Relaxed crystal structures

Tl2Bi2SnS6 (P-31m), relaxed in r2SCAN+rVV10:
{"group": "P-31m", "cell": {"a": 6.79, "c": 7.555}, "sites": [["Tl", "2c", "1/3", "2/3", 0], ["Bi", "2d", "1/3", "2/3", 0.5], ["Sn", "1b", 0, 0, 0.5], ["S", "6k", 0.306, 0, 0.2954]]}

Tl3BiSe4 (I-43m), relaxed in r2SCAN+rVV10:
{"group": "I-43m", "cell": {"a": 7.695}, "sites": [["Bi", "2a", 0, 0, 0], ["Tl", "6b", 0, 0.5, 0.5], ["Se", "8c", 0.204, 0.204, 0.204]]}
